Relaxed crystal structures

AgAsO2 (P21), relaxed in r2SCAN:
{"group": "P2_1", "cell": {"a": 5.12, "b": 4.583, "c": 7.205, "beta": 135.61}, "sites": [["Ag", "2a", 0.7536, 0, 0.2621], ["As", "2a", 0.8091, 1.013, 0.7777], ["O", "2a", 0.8543, 0.6329, 0.8732], ["O", "2a", 0.8847, 0.5062, 0.2527]]}
